Relaxed surfaces of InBi3O6 (Ia-3)

Miller indices refer to the conventional cell with roughly a = 10.9 Å. A slab's termination, or an adsorbate's site, needn't be the most stable one. Unless it was free, the lattice is the bulk crystal's, which may come from another functional.

A (201) slab (96 Bi, 32 In and 192 O atoms), relaxed in r2SCAN+rVV10 with the first 112 atoms held:
320
Lattice="10.864 0 0 0 24.2927 0 0 0 33.5465" pbc="T T F"
O 3.994 10.487 13.415
O 6.87 22.634 13.415
O 0.997 4.179 13.702
O 9.867 10.254 13.7
O 9.867 16.326 13.702
O 0.997 22.4 13.7
O 4.076 4.61 13.827
O 6.789 16.756 13.827
Bi 5.432 8.676 13.996
O 6.789 10.612 13.969
Bi 5.432 20.823 13.996
O 4.076 22.758 13.969
O 6.87 4.091 14.06
O 3.994 16.237 14.06
Bi 8.148 2.082 14.17
Bi 2.716 14.228 14.17
Bi 2.716 2.777 14.518
Bi 8.148 14.923 14.518
O 1.438 0.767 14.628
O 9.426 12.914 14.628
O 9.508 6.393 14.719
Bi 0 8.329 14.692
O 1.356 18.54 14.719
Bi 0 20.475 14.692
O 9.508 0.249 14.861
O 1.356 12.395 14.861
O 6.429 0.679 14.986
O 6.429 6.751 14.988
O 4.435 12.826 14.986
O 4.435 18.898 14.988
O 1.438 6.518 15.273
O 9.426 18.664 15.273
In 0 4.859 15.559
In 5.432 4.859 15.559
Bi 3.105 10.932 15.559
Bi 8.537 10.932 15.559
In 0 17.005 15.559
In 5.432 17.005 15.559
Bi 2.327 23.078 15.559
Bi 7.759 23.078 15.559
O 9.426 3.199 15.844
O 1.438 15.346 15.844
O 4.435 2.966 16.129
O 4.435 9.038 16.132
O 6.429 15.112 16.129
O 6.429 21.184 16.132
O 1.356 9.468 16.256
O 9.508 21.615 16.256
Bi 0 1.388 16.426
O 1.356 3.324 16.399
Bi 0 13.535 16.426
O 9.508 15.47 16.399
O 9.426 8.95 16.489
O 1.438 21.096 16.489
Bi 8.148 6.94 16.599
Bi 2.716 19.087 16.599
Bi 2.716 7.635 16.947
Bi 8.148 19.782 16.947
Bi 5.432 1.041 17.121
O 3.994 5.626 17.057
O 6.789 11.252 17.148
Bi 5.432 13.187 17.121
O 6.87 17.772 17.057
O 4.076 23.398 17.148
O 6.789 5.107 17.291
O 4.076 17.254 17.291
O 9.867 5.538 17.415
O 9.867 11.61 17.418
O 0.997 17.684 17.415
O 0.997 23.756 17.418
O 3.994 11.376 17.703
O 6.87 23.523 17.703
Bi 3.105 3.644 17.988
Bi 8.537 3.644 17.988
In 0 9.717 17.988
In 5.432 9.717 17.988
Bi 2.327 15.79 17.988
Bi 7.759 15.79 17.988
In 0 21.863 17.988
In 5.432 21.863 17.988
O 6.87 8.058 18.273
O 3.994 20.204 18.273
O 9.867 1.75 18.561
O 0.997 7.824 18.558
O 0.997 13.896 18.561
O 9.867 19.971 18.558
O 6.789 2.18 18.685
O 4.076 14.327 18.685
O 4.076 8.182 18.828
O 6.789 20.329 18.828
O 3.994 1.662 18.919
Bi 5.432 6.247 18.855
O 6.87 13.808 18.919
Bi 5.432 18.393 18.855
Bi 8.148 11.799 19.029
Bi 2.716 23.945 19.029
Bi 8.148 0.348 19.376
Bi 2.716 12.494 19.376
O 1.438 10.484 19.486
O 9.426 22.631 19.486
O 1.356 3.964 19.577
Bi 0 5.899 19.55
O 9.508 16.11 19.577
Bi 0 18.046 19.55
O 9.508 9.966 19.72
O 1.356 22.112 19.72
O 4.435 4.322 19.847
O 6.429 10.396 19.844
O 6.429 16.468 19.847
O 4.435 22.543 19.844
O 9.426 4.088 20.132
O 1.438 16.235 20.132
Bi 7.858 0.341 7.301
Bi 3.006 12.487 7.301
O 3.884 3.948 7.546
Bi 5.294 5.703 7.502
O 6.98 16.094 7.546
Bi 5.57 17.849 7.502
O 0.501 4.312 7.694
O 10.364 16.458 7.694
O 9.693 0.924 8.014
Bi 8.541 8.604 8.026
O 10.161 9.888 7.952
O 1.171 13.07 8.014
Bi 2.323 20.75 8.026
O 0.703 22.034 7.952
O 6.467 4.181 8.315
O 4.397 16.327 8.315
Bi 3.198 8.619 8.371
Bi 7.666 20.765 8.371
In 10.469 2.724 8.477
O 2.902 10.804 8.459
In 0.395 14.871 8.477
O 7.962 22.95 8.459
O 6.602 1.183 8.741
In 5.058 2.606 8.695
O 4.262 13.329 8.741
In 5.806 14.752 8.695
O 6.751 6.918 8.772
O 4.113 19.064 8.772
O 3.712 0.903 9.016
Bi 2.263 4.584 8.951
O 7.152 13.049 9.016
Bi 8.601 16.731 8.951
O 4.082 6.5 9.073
O 9.549 7.142 9.123
O 6.782 18.647 9.073
O 1.315 19.288 9.123
Bi 5.953 11.119 9.238
Bi 4.911 23.265 9.238
Bi 8.115 5.306 9.531
O 7.668 9.84 9.539
Bi 2.749 17.452 9.531
O 3.196 21.986 9.539
O 1.615 8.587 9.73
Bi 0.176 10.657 9.676
O 9.249 20.733 9.73
Bi 10.688 22.804 9.676
O 1.31 2.702 9.797
O 4.704 9.097 9.76
O 9.554 14.848 9.797
O 6.16 21.243 9.76
O 9.128 3.078 10.081
O 1.736 15.224 10.081
O 4.014 3.361 10.396
O 6.85 15.508 10.396
In 5.576 7.308 10.6
In 5.288 19.454 10.6
In 0.079 7.326 10.731
In 10.785 19.472 10.731
Bi 8.477 1.079 10.841
Bi 2.766 1.425 10.849
Bi 2.387 13.226 10.841
Bi 8.098 13.571 10.849
O 10.105 9.2 10.959
O 0.759 21.347 10.959
O 6.646 5.473 11.133
O 1.399 5.678 11.095
O 4.218 17.619 11.133
O 9.465 17.824 11.095
O 6.185 11.542 11.237
O 9.666 11.925 11.214
O 4.679 23.688 11.237
O 1.198 24.071 11.214
O 9.597 5.763 11.629
O 1.267 17.91 11.629
Bi 10.841 3.95 11.726
Bi 2.821 9.528 11.745
Bi 0.023 16.096 11.726
Bi 8.043 21.674 11.745
Bi 8.277 10.043 11.866
O 1.538 11.266 11.918
Bi 2.587 22.189 11.866
O 9.326 23.413 11.918
O 6.887 1.499 12.2
O 7.002 8.073 12.179
O 3.977 13.646 12.2
O 3.862 20.219 12.179
Bi 5.398 3.493 12.294
O 4.215 7.493 12.306
Bi 5.466 15.639 12.294
O 6.649 19.64 12.306
O 9.784 1.796 12.495
O 1.08 13.943 12.495
O 1.383 8.18 12.676
O 9.481 20.327 12.676
O 4.266 1.766 13.082
Bi 7.791 6.093 13.112
Bi 2.462 6.182 13.08
In 10.861 12.072 13.134
O 6.598 13.912 13.082
Bi 3.073 18.239 13.112
Bi 8.402 18.328 13.08
In 0.003 24.218 13.134
In 5.444 12.132 13.167
In 5.42 24.278 13.167
In 0.012 2.444 20.379
In 5.429 2.504 20.413
Bi 2.359 8.483 20.434
In 10.852 14.59 20.379
In 5.435 14.65 20.413
Bi 8.505 20.629 20.434
O 1.166 0.663 20.465
Bi 7.894 8.394 20.466
O 9.698 12.81 20.465
Bi 2.97 20.54 20.466
O 6.815 6.395 20.87
O 4.049 18.542 20.87
O 6.512 0.633 21.051
O 4.352 12.779 21.051
O 9.647 7.082 21.24
O 1.217 19.229 21.24
O 9.409 0.93 21.346
Bi 10.83 11.083 21.252
O 1.455 13.076 21.346
Bi 0.034 23.229 21.252
O 1.57 6.502 21.368
O 9.294 18.649 21.368
O 6.97 3.309 21.628
O 3.894 15.456 21.628
Bi 2.845 4.532 21.68
Bi 8.019 16.679 21.68
Bi 8.253 5.048 21.801
Bi 5.409 10.626 21.82
Bi 2.611 17.194 21.801
Bi 5.455 22.772 21.82
O 4.165 8.812 21.918
O 6.699 20.959 21.918
O 4.234 2.651 22.333
O 0.753 3.034 22.309
O 6.63 14.797 22.333
O 10.111 15.18 22.309
O 1.214 9.103 22.413
O 9.65 21.249 22.413
O 6.831 8.898 22.451
O 4.033 21.044 22.451
O 4.673 5.375 22.587
O 6.191 17.522 22.587
Bi 2.666 1.005 22.698
Bi 7.819 1.35 22.706
Bi 8.198 13.151 22.698
Bi 3.045 13.496 22.706
In 5.511 7.25 22.815
In 5.353 19.396 22.815
In 0.144 7.268 22.947
In 10.721 19.414 22.947
O 9.446 11.214 23.15
O 1.418 23.361 23.15
O 3.696 11.498 23.465
O 7.168 23.644 23.465
O 6.742 11.874 23.75
O 4.122 24.02 23.75
O 10.136 5.479 23.786
O 7.047 5.989 23.816
O 0.728 17.625 23.786
O 3.817 18.135 23.816
Bi 5.608 3.918 23.871
Bi 5.256 16.065 23.871
O 2.236 4.736 24.008
Bi 2.683 9.269 24.015
O 8.628 16.882 24.008
Bi 8.181 21.416 24.015
Bi 0.521 3.457 24.308
Bi 10.343 15.603 24.308
O 4.117 7.434 24.423
O 6.747 19.58 24.423
O 1.72 1.527 24.531
O 9.515 8.075 24.473
O 9.144 13.673 24.531
O 1.35 20.222 24.473
Bi 7.695 9.991 24.595
Bi 3.169 22.138 24.595
O 9.694 1.246 24.806
O 1.319 7.658 24.774
O 1.17 13.393 24.806
O 9.545 19.804 24.774
In 10.49 11.97 24.851
In 0.374 24.116 24.851
O 8.334 3.772 25.088
In 5.037 11.851 25.07
O 2.53 15.918 25.088
In 5.827 23.998 25.07
Bi 8.63 5.957 25.175
O 1.035 10.395 25.231
Bi 2.234 18.103 25.175
O 9.829 22.541 25.231
O 6.603 1.505 25.532
Bi 3.109 5.971 25.521
O 4.261 13.652 25.532
Bi 7.755 18.118 25.521
O 4.729 4.687 25.594
O 6.135 16.834 25.594
O 5.933 10.264 25.853
O 4.931 22.41 25.853
Bi 10.726 8.873 26.045
O 9.316 10.628 26
Bi 0.138 21.019 26.045
O 1.548 22.774 26
Bi 8.438 2.089 26.245
Bi 2.426 14.235 26.245

A (100) slab (24 Bi, 8 In and 48 O atoms), relaxed in r2SCAN+rVV10 with the first 32 atoms held:
80
Lattice="10.864 0 0 0 10.864 0 0 0 25.324" pbc="T T F"
O 3.994 1.356 10.943
O 6.87 4.076 10.943
O 1.438 6.789 10.943
O 9.426 9.508 10.943
O 9.867 1.438 11.303
O 0.997 3.994 11.303
O 6.429 6.87 11.303
O 4.435 9.426 11.303
O 6.789 0.997 11.384
O 4.076 4.435 11.384
O 9.508 6.429 11.384
O 1.356 9.867 11.384
Bi 5.432 2.716 12.273
Bi 0 8.148 12.273
Bi 3.105 0 12.662
Bi 8.537 0 12.662
Bi 2.327 5.432 12.662
Bi 7.759 5.432 12.662
Bi 0 2.716 13.051
Bi 5.432 8.148 13.051
O 1.356 0.997 13.94
O 9.508 4.435 13.94
O 4.076 6.429 13.94
O 6.789 9.867 13.94
O 4.435 1.438 14.022
O 6.429 3.994 14.022
O 0.997 6.87 14.022
O 9.867 9.426 14.022
O 9.426 1.356 14.381
O 1.438 4.076 14.381
O 6.87 6.789 14.381
O 3.994 9.508 14.381
Bi 7.761 0.234 7.204
Bi 3.103 5.198 7.204
Bi 5.432 8.148 7.368
Bi 0 2.716 7.779
O 3.427 7.077 7.898
O 7.437 9.219 7.898
O 9.419 0.907 8.357
O 1.445 4.525 8.357
O 6.312 6.688 8.539
O 4.552 9.608 8.539
O 6.565 1.099 8.641
O 4.299 4.333 8.641
O 9.851 6.77 8.651
O 1.013 9.526 8.651
O 1.113 1.661 9.131
O 9.751 3.771 9.131
Bi 8.353 7.704 9.694
Bi 2.511 8.592 9.694
In 10.861 5.488 9.918
In 0.003 10.808 9.918
Bi 8.153 2.325 9.994
Bi 2.711 3.107 9.994
In 5.483 5.474 10.03
In 5.381 10.822 10.03
Bi 2.721 2.325 15.33
Bi 8.143 3.107 15.33
In 0.051 5.474 15.294
In 10.813 10.822 15.294
In 5.429 5.488 15.406
In 5.435 10.808 15.406
Bi 2.921 7.704 15.63
Bi 7.943 8.592 15.63
O 6.545 1.661 16.193
O 4.319 3.771 16.193
O 1.133 1.099 16.683
O 9.731 4.333 16.683
O 4.419 6.77 16.673
O 6.445 9.526 16.673
O 0.88 6.688 16.785
O 9.984 9.608 16.785
O 3.987 0.907 16.967
O 6.877 4.525 16.967
O 8.859 7.077 17.426
O 2.005 9.219 17.426
Bi 5.432 2.716 17.545
Bi 0 8.148 17.956
Bi 2.329 0.234 18.12
Bi 8.535 5.198 18.12

A (310) slab (36 Bi, 12 In and 72 O atoms), relaxed in r2SCAN+rVV10 with the first 46 atoms held:
120
Lattice="10.864 0 0 -5.432 17.1775 0 0 0 24.7665" pbc="T T F"
O -3.994 15.117 10.553
O 0.997 15.484 10.589
O 0.997 6.847 10.742
Bi -2.327 11.165 10.666
Bi 3.105 11.165 10.666
O 6.87 7.214 10.778
Bi 2.716 2.454 11.034
O 4.076 15.421 11.033
O 1.356 9.637 11.207
O 0.997 0.886 11.449
Bi 0 4.785 11.401
O -1.438 9.106 11.409
In 0 13.742 11.524
In 5.432 13.742 11.524
O 6.87 1.201 11.64
Bi 5.432 5.522 11.647
O 4.435 9.421 11.6
O 4.076 0.669 11.842
Bi 2.716 7.853 12.015
O 6.789 12.063 12.016
O 9.426 3.093 12.271
O 4.435 3.459 12.307
Bi -3.105 16.319 12.383
Bi 2.327 16.319 12.383
O -0.997 12 12.459
O 3.994 12.367 12.496
O 1.356 3.397 12.751
Bi 8.148 7.607 12.752
O -1.356 14.791 12.925
Bi 0 9.938 13.119
O 1.438 14.259 13.127
In 0 1.718 13.242
In 5.432 1.718 13.242
O -0.997 6.039 13.167
O -4.435 14.574 13.317
O 3.994 6.354 13.358
Bi 5.432 10.675 13.365
O 6.789 5.822 13.559
O 9.508 0.038 13.733
Bi -2.716 13.006 13.732
O 1.438 8.246 13.988
O 6.429 8.613 14.025
Bi 3.105 4.294 14.101
Bi 8.537 4.294 14.101
O 1.438 0.343 14.214
O 0.997 17.154 14.177
O 4.573 0.115 7.149
Bi 2.837 1.17 7.284
Bi -2.641 9.328 7.682
O -3.865 13.376 8.021
O 0.293 1.562 8.119
O 6.5 7.994 8.068
Bi 5.468 11.81 8.113
O 0.594 14.568 8.053
O 1.355 8.24 8.346
Bi 0.11 12.569 8.336
In -0.031 3.423 8.545
O 5.282 5.507 8.615
O 6.675 2.056 8.654
O -1.729 7.776 8.704
O 2.374 16.864 8.69
O -3.339 16.978 8.743
O 3.646 2.421 8.792
In 5.376 3.559 8.862
Bi 7.425 6.213 8.896
Bi 2.263 6.491 8.861
O 4.096 10.2 8.916
O -1.091 10.413 8.895
Bi -2.644 14.772 8.856
Bi 5.732 0.106 9.015
O 6.869 10.425 9.068
Bi 2.508 14.85 9.167
O -1.375 4.541 9.479
O 1.489 4.165 9.729
In 5.327 8.688 9.705
Bi -5.298 17.046 9.683
In -0.053 8.651 9.791
O 4.7 12.706 9.805
O -1.37 13.156 9.878
O 1.266 12.607 10.073
O 3.8 7.214 10.151
Bi 8.12 2.395 10.432
O 6.807 4.039 10.591
O 1.414 11.537 14.122
Bi 2.846 13.058 14.221
O -1.618 8.295 14.604
O 4.14 2.087 14.874
O 6.742 2.76 14.877
Bi -0.411 15.286 14.938
O 9.975 2.687 14.956
In -0.068 6.832 15.042
In 5.387 6.755 14.986
O 4.082 11.108 15.143
Bi 5.309 16.01 15.084
O 6.892 11.548 15.209
O -2.286 16.004 15.228
O 1.456 5.349 15.505
O -1.253 13.313 15.525
Bi 7.803 0.705 15.676
O 1.878 2.831 15.77
O -1.252 5.254 15.808
O 4.388 5.022 15.872
Bi 7.676 8.954 15.89
Bi 2.023 9.267 15.871
In 0.187 11.983 15.883
O -0.07 10.027 16.049
O 3.751 7.695 16.07
O 2.993 15.691 16.061
Bi 2.396 0.731 16.152
In 5.349 12.21 16.294
O 6.854 7.182 16.393
Bi 5.331 2.751 16.472
Bi 0.107 3.66 16.503
O 0.368 0.161 16.637
O 1.824 13.013 16.63
O 1.071 7.595 16.766
O 6.1 0.797 16.917
Bi 2.761 6.154 17.029
O 4.709 13.607 17.516
Bi 2.811 14.466 17.7

A (100) slab (36 Bi, 12 In and 72 O atoms), relaxed in r2SCAN+rVV10 with the first 48 atoms held:
120
Lattice="10.864 0 0 0 10.864 0 0 0 30.756" pbc="T T F"
Bi 5.432 2.716 12.273
Bi 0 8.148 12.273
Bi 3.105 0 12.662
Bi 8.537 0 12.662
Bi 2.327 5.432 12.662
Bi 7.759 5.432 12.662
Bi 0 2.716 13.051
Bi 5.432 8.148 13.051
O 1.356 0.997 13.94
O 9.508 4.435 13.94
O 4.076 6.429 13.94
O 6.789 9.867 13.94
O 4.435 1.438 14.022
O 6.429 3.994 14.022
O 0.997 6.87 14.022
O 9.867 9.426 14.022
O 9.426 1.356 14.381
O 1.438 4.076 14.381
O 6.87 6.789 14.381
O 3.994 9.508 14.381
In 0 0 15.378
In 5.432 0 15.378
Bi 2.716 2.327 15.378
Bi 8.148 3.105 15.378
In 0 5.432 15.378
In 5.432 5.432 15.378
Bi 2.716 7.759 15.378
Bi 8.148 8.537 15.378
O 6.87 1.356 16.375
O 3.994 4.076 16.375
O 9.426 6.789 16.375
O 1.438 9.508 16.375
O 0.997 1.438 16.735
O 9.867 3.994 16.735
O 4.435 6.87 16.735
O 6.429 9.426 16.735
O 4.076 0.997 16.816
O 6.789 4.435 16.816
O 1.356 6.429 16.816
O 9.508 9.867 16.816
Bi 5.432 2.716 17.705
Bi 0 8.148 17.705
Bi 2.327 0 18.094
Bi 7.759 0 18.094
Bi 3.105 5.432 18.094
Bi 8.537 5.432 18.094
Bi 0 2.716 18.483
Bi 5.432 8.148 18.483
Bi 7.796 0.173 7.177
Bi 3.068 5.259 7.177
Bi 5.432 8.148 7.4
Bi 0 2.716 7.799
O 3.389 7.133 7.902
O 7.475 9.163 7.902
O 9.463 0.846 8.296
O 1.401 4.586 8.296
O 6.539 1.037 8.56
O 4.325 4.395 8.56
O 6.301 6.716 8.604
O 4.563 9.581 8.604
O 9.814 6.803 8.677
O 1.05 9.493 8.677
O 1.092 1.648 9.167
O 9.772 3.784 9.167
Bi 8.322 7.72 9.714
Bi 2.542 8.576 9.714
Bi 8.11 2.329 9.931
Bi 2.754 3.103 9.931
In 0.003 5.5 9.905
In 10.861 10.796 9.905
In 5.375 0.018 10.022
In 5.489 5.414 10.022
O 3.948 1.428 10.888
O 6.917 4.004 10.888
O 1.447 6.784 10.9
O 9.417 9.512 10.9
O 9.719 1.462 11.246
O 1.145 3.97 11.246
O 6.783 1.041 11.358
O 4.081 4.391 11.358
O 9.471 6.464 11.415
O 6.315 6.712 11.445
O 4.549 9.584 11.445
O 1.393 9.832 11.415
O 9.471 1.032 19.341
O 6.315 1.28 19.311
O 4.549 4.152 19.311
O 1.393 4.4 19.341
O 6.783 6.473 19.398
O 4.081 9.823 19.398
O 9.719 6.894 19.51
O 1.145 9.402 19.51
O 1.447 1.352 19.856
O 9.417 4.08 19.856
O 3.948 6.86 19.868
O 6.917 9.436 19.868
In 5.375 5.45 20.734
In 5.489 10.847 20.734
Bi 8.11 7.761 20.825
Bi 2.754 8.535 20.825
In 0.003 0.068 20.851
In 10.861 5.364 20.851
Bi 8.322 2.288 21.042
Bi 2.542 3.144 21.042
O 1.092 7.08 21.59
O 9.772 9.216 21.59
O 9.814 1.371 22.079
O 1.05 4.061 22.079
O 6.301 1.284 22.152
O 4.563 4.149 22.152
O 6.539 6.469 22.196
O 4.325 9.827 22.196
O 9.463 6.278 22.46
O 1.401 10.018 22.46
O 3.389 1.701 22.854
O 7.475 3.731 22.854
Bi 0 8.148 22.957
Bi 5.432 2.716 23.356
Bi 7.796 5.605 23.579
Bi 3.068 10.691 23.579
